Relaxed structures from a DFT study of As on Ga's site at the Ga core of the 90° Shockley partial in GaAs (F-43m)

They can include metastable forms and reference structures, such as a clean host or a free molecule. Learned potentials proposed many of the starting structures, and made any amorphous part.

The defect in the dipole's cell (As289Ga287), relaxed in r2SCAN:
576
Lattice="19.6274 -19.6999 0.0151 21.968 19.6999 -0.0305 0 0 16.0337" pbc="T T T"
As 20.433 -16.831 0.031
Ga 22.718 -16.001 0.024
As 15.674 -13.544 0.027
As 22.614 -13.546 0.015
Ga 17.99 -12.719 0.024
As 10.982 -10.265 0.03
As 17.962 -10.255 0.014
Ga 13.312 -9.429 0.007
Ga 20.279 -9.438 0.009
As 20.315 -6.978 0.004
Ga 15.697 -6.151 0.001
Ga 29.461 -6.247 0
Ga 8.598 -6.126 0.023
As 8.503 -3.664 0.025
As 36.185 -3.735 0.027
Ga 3.81 -2.871 0.026
Ga 18.189 -2.875 -0.002
As 18.538 -0.427 -0.005
As 38.162 -0.43 0.011
Ga 1.116 0.409 0.042
As 35.431 2.806 0.025
As 7.65 2.871 0.009
As 21.151 2.871 -0.012
Ga 37.734 3.689 0.015
Ga 16.699 3.798 0.028
As 30.607 6.093 0.023
As 16.729 6.215 -0.014
As 23.593 6.161 -0.008
Ga 32.948 6.937 0.016
Ga 19.037 7.017 -0.008
Ga 25.929 6.97 -0.003
As 12.14 9.414 -0.013
As 25.954 9.433 -0.001
As 19.027 9.456 -0.003
Ga 14.433 10.234 0.007
Ga 21.331 10.276 -0.006
Ga 28.282 10.253 0.011
As 14.392 12.663 0.049
As 21.281 12.725 -0.005
As 28.25 12.72 0
Ga 16.665 13.525 0.003
Ga 23.585 13.543 -0.006
As 23.475 15.996 -0.008
Ga 18.821 16.817 0.001
Ga 31.743 -3.003 0.104
As 3.46 -0.42 0.094
Ga 35.8 0.329 0.082
Ga 7.908 0.386 0.071
Ga 30.604 3.601 0.061
Ga 13.894 0.573 0.28
As 32.213 -0.688 0.424
Ga 11.652 0.571 1.304
Ga 12.173 -6.07 1.949
As 12.234 -3.581 1.857
As 28.745 -0.485 1.937
Ga 24.332 0.419 1.927
As 10.963 2.926 1.894
Ga 8.682 7.032 1.944
As 16.979 -16.828 2.038
Ga 19.275 -15.995 2.034
As 19.166 -13.538 2.025
As 26.037 -13.502 1.991
Ga 14.467 -12.758 2.033
Ga 21.466 -12.718 2.017
As 14.465 -10.269 2.019
As 21.43 -10.263 2.011
As 28.3 -10.247 1.981
Ga 30.608 -9.489 1.992
Ga 9.82 -9.403 2.035
Ga 16.795 -9.439 2.021
Ga 23.728 -9.434 2.006
As 30.609 -7.073 1.99
As 16.835 -6.967 2.021
As 23.755 -6.984 2.002
As 9.826 -6.907 2.023
Ga 19.171 -6.157 2.011
Ga 26.059 -6.176 1.991
As 5.025 -3.675 2.038
As 19.301 -3.694 2.014
As 26.149 -3.725 1.988
Ga 21.641 -2.86 1.995
Ga 28.454 -2.937 1.981
Ga 14.676 -2.846 1.978
Ga 35.09 -2.835 2.04
As 21.969 -0.412 1.982
Ga 17.517 0.401 2.028
Ga 39.29 0.413 2.003
As 4.243 2.868 2.013
As 17.746 2.864 2.005
As 24.644 2.867 1.979
Ga 34.182 3.532 2.042
Ga 20.055 3.712 1.999
Ga 27.028 3.655 1.984
Ga 6.487 3.762 1.97
As 13.234 3.829 1.967
As 34.107 6.05 2.014
As 27.098 6.129 1.994
As 20.142 6.165 1.997
As 13.275 6.278 1.986
Ga 29.45 6.93 2.034
Ga 15.639 7.003 2.004
Ga 22.458 6.995 1.997
As 15.569 9.43 2.013
As 22.479 9.45 2
As 29.466 9.422 2.015
Ga 17.873 10.259 2.002
Ga 24.797 10.271 2.001
As 17.821 12.702 2.002
As 24.763 12.731 2.002
Ga 20.112 13.532 2
Ga 27.081 13.563 2.007
As 20 15.978 1.994
Ga 22.28 16.812 1.993
As 21.981 19.269 2.001
Ga 32.883 -6.226 2.082
As 32.852 -3.806 2.128
Ga 7.341 -2.804 2.071
As 15.228 -0.427 2.053
As 34.639 -0.45 2.067
Ga 4.65 0.418 2.081
As 31.728 2.728 2.092
As 7.037 -0.347 2.214
Ga 31.057 0.324 2.266
As 11.725 -0.376 3.631
Ga 11.164 -2.784 3.913
Ga 27.644 0.386 3.902
Ga 35.949 0.378 3.905
As 9.831 6.259 3.944
As 20.441 -16.828 4.038
Ga 22.727 -15.997 4.035
As 15.689 -13.539 4.032
As 22.615 -13.545 4.022
Ga 18.001 -12.715 4.028
Ga 24.899 -12.715 4.013
As 10.981 -10.271 4.034
As 17.971 -10.255 4.021
As 24.86 -10.272 4.007
Ga 27.15 -9.466 3.993
Ga 13.302 -9.4 4.013
Ga 20.285 -9.439 4.015
As 20.321 -6.981 4.011
As 27.155 -7.039 3.994
As 13.32 -6.906 3.989
Ga 29.465 -6.317 3.989
Ga 22.632 -6.153 4.004
Ga 15.674 -6.12 4.024
Ga 8.67 -6.018 4.034
As 29.469 -3.91 3.97
As 22.751 -3.699 3.999
As 36.235 -3.739 4.013
As 15.773 -3.648 4.033
As 8.688 -3.507 4.039
Ga 3.784 -2.882 4.031
Ga 18.157 -2.857 4.014
Ga 25.067 -2.878 3.99
As 3.454 -0.425 4.034
As 25.337 -0.428 3.974
As 38.275 -0.429 4.042
Ga 14.026 0.315 4.017
Ga 1.134 0.416 4.02
Ga 20.872 0.422 4.014
As 28.158 2.813 4.01
As 35.46 2.828 4.039
As 14.312 2.856 3.977
As 21.164 2.873 4.001
As 7.592 2.991 3.985
Ga 16.638 3.731 3.981
Ga 23.504 3.704 3.988
Ga 37.757 3.701 4.01
Ga 9.853 3.847 3.99
As 16.701 6.167 4.018
As 23.605 6.166 3.996
Ga 32.947 6.93 4.014
Ga 12.113 7.025 4.047
Ga 19.014 6.989 4.002
Ga 25.941 6.984 3.994
As 12.141 9.446 3.987
As 19.015 9.433 4.003
As 25.974 9.454 4.001
Ga 14.444 10.233 4.028
Ga 21.319 10.263 4.004
Ga 28.307 10.292 4.01
As 14.419 12.656 4.041
As 21.272 12.712 4.005
As 28.305 12.778 4.005
Ga 16.689 13.523 4.013
Ga 23.575 13.534 4.004
As 23.457 15.986 4.002
Ga 18.869 16.817 4.011
Ga 31.695 -3.034 4.148
As 18.521 -0.41 4.074
Ga 30.599 3.569 4.09
As 30.607 6.071 4.059
Ga 8.061 0.596 4.3
As 31.223 -0.633 4.629
Ga 10.292 0.586 5.345
As 28.907 -0.61 5.736
As 34.886 -0.453 5.933
As 10.941 2.911 5.925
Ga 19.279 -15.994 6.047
As 19.167 -13.536 6.036
As 26.041 -13.504 6.027
Ga 14.509 -12.709 6.031
Ga 21.468 -12.718 6.03
As 21.43 -10.262 6.022
As 14.483 -10.237 6.016
As 28.308 -10.247 5.995
Ga 30.612 -9.474 6.017
Ga 9.819 -9.404 6.035
Ga 16.811 -9.427 6.023
Ga 23.729 -9.435 6.011
As 16.848 -6.964 6.015
As 23.754 -6.987 6.009
As 30.612 -7.048 6.012
As 9.825 -6.908 6.036
Ga 19.18 -6.154 6.014
Ga 26.06 -6.19 6
Ga 12.169 -6.062 6.011
As 4.998 -3.704 6.028
As 19.307 -3.697 6.008
As 26.138 -3.747 5.996
As 12.218 -3.566 6.006
Ga 28.443 -3.002 5.952
Ga 21.643 -2.865 6.003
Ga 35.101 -2.914 6.01
Ga 7.301 -2.82 6.027
Ga 14.624 -2.782 6.049
As 21.969 -0.417 6.012
Ga 24.288 0.436 5.986
Ga 39.365 0.427 6.026
As 4.244 2.876 6.023
As 17.686 2.869 6.006
As 24.625 2.88 6
Ga 20.019 3.7 5.993
Ga 26.993 3.692 5.985
Ga 34.264 3.68 6.037
Ga 6.506 3.756 6.027
Ga 13.2 3.752 6
As 34.159 6.147 6.023
As 13.272 6.182 6.001
As 20.131 6.157 6.007
As 27.085 6.155 6.006
Ga 8.692 7.023 5.981
Ga 15.571 6.993 6.023
Ga 22.45 6.982 6
Ga 29.435 6.956 6.032
As 15.58 9.425 6.025
As 22.473 9.438 6.006
As 29.46 9.439 6.02
Ga 17.878 10.248 6.01
Ga 24.792 10.256 6.006
As 17.839 12.687 6.006
As 24.752 12.714 6.007
Ga 20.125 13.533 6.016
Ga 27.067 13.541 6.004
As 20.021 15.981 6.016
Ga 22.301 16.821 6.017
As 22.062 19.285 6.034
As 16.98 -16.824 6.052
Ga 32.907 -6.26 6.063
As 32.879 -3.834 6.107
As 6.751 -0.406 6.107
Ga 4.47 0.411 6.074
Ga 17.325 0.42 6.062
As 31.932 2.803 6.113
As 14.923 -0.311 6.191
Ga 32.624 0.414 6.337
As 10.194 -0.397 7.646
Ga 27.881 0.404 7.84
Ga 10.808 -2.789 7.92
As 25.479 -0.42 7.923
Ga 35.937 0.373 7.938
Ga 9.863 3.781 7.943
Ga 22.732 -15.993 8.043
As 15.681 -13.535 8.042
As 22.625 -13.536 8.033
Ga 17.998 -12.712 8.041
Ga 24.901 -12.674 8.022
As 10.98 -10.256 8.045
As 17.966 -10.248 8.033
As 24.878 -10.233 8.014
Ga 13.311 -9.422 8.022
Ga 20.283 -9.433 8.026
Ga 27.178 -9.425 8.001
As 20.318 -6.973 8.023
As 27.202 -6.983 8.004
As 13.349 -6.943 7.995
Ga 29.509 -6.196 8.012
Ga 8.593 -6.125 8.041
Ga 15.693 -6.137 8.017
Ga 22.635 -6.15 8.014
As 36.23 -3.78 8.009
As 8.5 -3.666 8.044
As 15.818 -3.672 8.009
As 22.756 -3.691 8.009
As 29.567 -3.745 7.995
Ga 18.18 -2.866 8.013
Ga 25.078 -2.86 7.99
As 18.523 -0.418 8.013
As 38.25 -0.433 8.015
Ga 20.847 0.427 7.995
As 28.19 2.846 7.964
As 35.455 2.819 8.039
As 7.631 2.876 8.009
As 21.135 2.876 8.005
As 14.371 3 8
Ga 23.478 3.709 7.999
Ga 37.764 3.703 8.03
Ga 16.649 3.771 8.015
As 30.608 6.094 8.032
As 9.84 6.21 7.963
As 16.721 6.2 8.018
As 23.588 6.164 8.01
Ga 32.944 6.95 8.021
Ga 12.13 7 8
Ga 19.018 7.011 8.013
Ga 25.924 6.971 8.012
As 12.137 9.422 7.993
As 25.951 9.433 8.016
As 19.028 9.453 8.018
Ga 14.434 10.227 8.03
Ga 21.331 10.271 8.014
Ga 28.278 10.253 8.024
As 21.286 12.72 8.02
As 28.246 12.72 8.016
Ga 16.692 13.486 8.008
Ga 23.59 13.541 8.017
As 23.482 15.993 8.021
Ga 18.855 16.804 8.017
As 20.448 -16.825 8.053
Ga 3.816 -2.872 8.052
As 3.487 -0.418 8.132
Ga 1.158 0.419 8.095
Ga 7.906 0.393 8.087
Ga 30.608 3.601 8.062
As 14.407 12.656 8.057
Ga 31.884 -3.011 8.17
Ga 13.873 0.622 8.287
As 32.447 -0.624 8.64
Ga 11.633 0.606 9.322
As 34.692 -0.605 9.803
As 12.234 -3.573 9.873
As 28.76 -0.474 9.908
Ga 24.32 0.424 9.939
As 10.975 2.93 9.914
As 19.169 -13.535 10.042
As 26.044 -13.505 10.009
Ga 14.469 -12.752 10.045
Ga 21.471 -12.715 10.035
As 14.463 -10.264 10.034
As 21.436 -10.26 10.027
As 28.304 -10.253 9.999
Ga 30.61 -9.496 10.006
Ga 16.793 -9.432 10.037
Ga 23.736 -9.431 10.021
As 30.605 -7.078 10.006
As 16.83 -6.957 10.037
As 23.765 -6.98 10.015
As 9.826 -6.902 10.04
Ga 19.167 -6.15 10.027
Ga 26.07 -6.168 10.004
Ga 12.172 -6.059 9.966
As 19.293 -3.687 10.029
As 26.161 -3.715 9.994
Ga 35.104 -3.018 10.027
Ga 21.633 -2.855 10.008
Ga 28.471 -2.931 9.994
Ga 14.67 -2.811 9.997
As 21.958 -0.407 9.996
Ga 17.495 0.418 10.044
Ga 39.277 0.423 10.04
As 4.244 2.869 10.035
As 17.718 2.876 10.017
As 24.632 2.871 9.995
Ga 34.157 3.558 10.031
Ga 20.025 3.71 10.016
Ga 27.019 3.656 9.999
Ga 6.488 3.756 9.987
Ga 13.208 3.831 9.98
As 27.094 6.13 10.009
As 34.102 6.066 10.02
As 13.28 6.244 10.009
As 20.134 6.164 10.017
Ga 29.445 6.936 10.042
Ga 8.694 7.021 9.96
Ga 15.582 7.006 10.018
Ga 22.448 6.992 10.017
As 15.587 9.433 10.028
As 22.477 9.447 10.021
As 29.464 9.426 10.027
Ga 17.876 10.263 10.024
Ga 24.795 10.269 10.021
As 17.829 12.704 10.029
As 24.765 12.728 10.024
Ga 20.118 13.532 10.023
Ga 27.082 13.562 10.027
As 20.003 15.981 10.025
Ga 22.284 16.816 10.021
As 21.972 19.273 10.036
As 16.991 -16.82 10.058
Ga 19.292 -15.989 10.056
Ga 9.818 -9.397 10.052
Ga 32.893 -6.298 10.103
As 5.029 -3.677 10.062
Ga 7.345 -2.801 10.094
As 15.207 -0.397 10.069
Ga 4.665 0.421 10.114
As 31.706 2.759 10.116
As 32.856 -3.879 10.196
As 7.046 -0.345 10.236
Ga 31.03 0.366 10.345
As 11.752 -0.369 11.647
Ga 11.179 -2.763 11.932
Ga 27.661 0.377 11.909
Ga 9.85 3.808 11.931
As 15.673 -13.55 12.047
As 22.614 -13.547 12.04
Ga 17.991 -12.724 12.043
Ga 24.899 -12.721 12.026
As 10.981 -10.268 12.049
As 17.965 -10.261 12.034
As 24.86 -10.277 12.023
Ga 27.151 -9.472 12.006
Ga 13.302 -9.396 12.03
Ga 20.281 -9.442 12.029
As 20.318 -6.983 12.023
As 27.151 -7.044 12.009
As 13.319 -6.901 12.005
Ga 29.461 -6.333 12.01
Ga 22.631 -6.154 12.015
Ga 15.671 -6.108 12.042
As 29.452 -3.923 11.985
As 22.748 -3.699 12.006
Ga 25.064 -2.875 11.994
Ga 18.152 -2.847 12.033
As 25.344 -0.425 11.975
As 38.075 -0.431 11.979
Ga 20.867 0.424 12.034
Ga 35.679 0.395 11.994
As 28.152 2.812 12.023
As 35.413 2.848 12.029
As 14.295 2.869 11.973
As 21.145 2.876 12.02
As 7.578 2.994 12.015
Ga 16.586 3.702 12.011
Ga 23.491 3.702 12.009
Ga 37.748 3.687 12.019
As 9.846 6.234 11.952
As 16.691 6.152 12.017
As 23.603 6.163 12.013
Ga 32.944 6.934 12.032
Ga 12.128 7.033 11.994
Ga 18.993 6.984 12.018
Ga 25.94 6.98 12.013
As 12.132 9.449 12.012
As 19.013 9.432 12.025
As 25.975 9.451 12.019
Ga 14.441 10.211 12.036
Ga 21.316 10.261 12.024
Ga 28.308 10.291 12.027
As 21.27 12.713 12.028
As 28.309 12.777 12.023
Ga 16.68 13.511 12.039
Ga 23.574 13.533 12.024
As 23.456 15.986 12.025
Ga 18.836 16.819 12.022
As 20.447 -16.828 12.062
Ga 22.736 -15.997 12.058
Ga 8.673 -6.014 12.052
As 36.21 -3.745 12.071
As 15.767 -3.633 12.051
As 8.699 -3.503 12.058
Ga 3.784 -2.88 12.052
As 3.447 -0.424 12.059
As 18.513 -0.401 12.088
Ga 1.121 0.414 12.052
Ga 14.043 0.394 12.052
Ga 30.576 3.608 12.113
As 30.597 6.095 12.071
As 14.418 12.628 12.074
Ga 31.672 -3.047 12.186
Ga 8.067 0.606 12.317
As 31.145 -0.645 12.608
Ga 10.304 0.587 13.337
As 28.873 -0.641 13.762
As 10.941 2.916 13.911
Ga 13.196 3.754 13.944
As 26.037 -13.507 14.045
Ga 21.457 -12.727 14.044
As 21.421 -10.27 14.037
As 28.301 -10.26 14.011
As 14.481 -10.242 14.031
Ga 30.604 -9.487 14.031
Ga 16.809 -9.43 14.037
Ga 23.719 -9.445 14.023
As 30.594 -7.067 14.04
As 16.848 -6.967 14.027
As 23.742 -6.996 14.022
Ga 19.18 -6.155 14.028
Ga 26.046 -6.203 14.014
Ga 12.17 -6.064 14.03
As 26.107 -3.759 14.004
As 5.002 -3.706 14.044
As 19.31 -3.697 14.02
As 12.22 -3.569 14.026
Ga 28.41 -3.037 13.972
Ga 21.648 -2.866 14.017
Ga 7.305 -2.821 14.039
As 21.982 -0.419 14.024
As 34.718 -0.449 14.037
Ga 24.307 0.429 14.004
Ga 39.215 0.408 14.016
As 17.676 2.87 14.033
As 24.627 2.875 14.014
Ga 20.015 3.698 14.026
Ga 26.994 3.684 14.007
Ga 6.509 3.756 14.047
As 27.086 6.149 14.023
As 34.153 6.141 14.037
As 13.272 6.183 13.983
As 20.131 6.155 14.019
Ga 8.69 7.012 13.959
Ga 15.572 6.991 14.012
Ga 22.451 6.98 14.017
As 15.579 9.421 14.042
As 22.474 9.436 14.024
As 29.461 9.441 14.039
Ga 17.872 10.257 14.027
Ga 24.793 10.254 14.023
As 17.824 12.7 14.04
As 24.754 12.712 14.023
Ga 20.11 13.543 14.029
Ga 27.07 13.539 14.021
As 19.996 15.995 14.031
Ga 22.279 16.827 14.027
As 21.961 19.284 14.02
As 16.955 -16.83 14.063
Ga 19.264 -16.005 14.059
As 19.154 -13.546 14.051
Ga 14.503 -12.715 14.052
Ga 9.821 -9.407 14.055
As 9.827 -6.911 14.053
Ga 32.888 -6.279 14.08
As 32.834 -3.865 14.137
Ga 35.035 -2.9 14.062
Ga 14.623 -2.789 14.082
As 6.758 -0.407 14.122
Ga 4.475 0.409 14.091
Ga 17.33 0.42 14.089
As 31.891 2.835 14.116
As 4.248 2.873 14.052
Ga 34.23 3.671 14.07
Ga 29.434 6.96 14.058
As 14.929 -0.32 14.207
Ga 32.393 0.425 14.367
As 10.201 -0.388 15.656
Ga 10.814 -2.791 15.939
As 25.494 -0.427 15.947
Ga 27.9 0.392 15.886
Ga 9.87 3.804 15.895
Ga 12.107 6.992 15.944
Ga 24.887 -12.684 16.034
As 24.857 -10.249 16.031
Ga 27.154 -9.452 16.012
As 13.351 -6.95 16.012
As 27.163 -7.021 16.021
Ga 22.632 -6.154 16.031
As 29.479 -3.825 16.011
As 15.828 -3.69 16.026
As 22.755 -3.695 16.026
Ga 25.078 -2.866 16.014
Ga 20.864 0.42 16.012
As 28.193 2.839 15.985
As 14.388 2.981 15.999
Ga 23.491 3.706 16.018
As 9.822 6.221 15.974
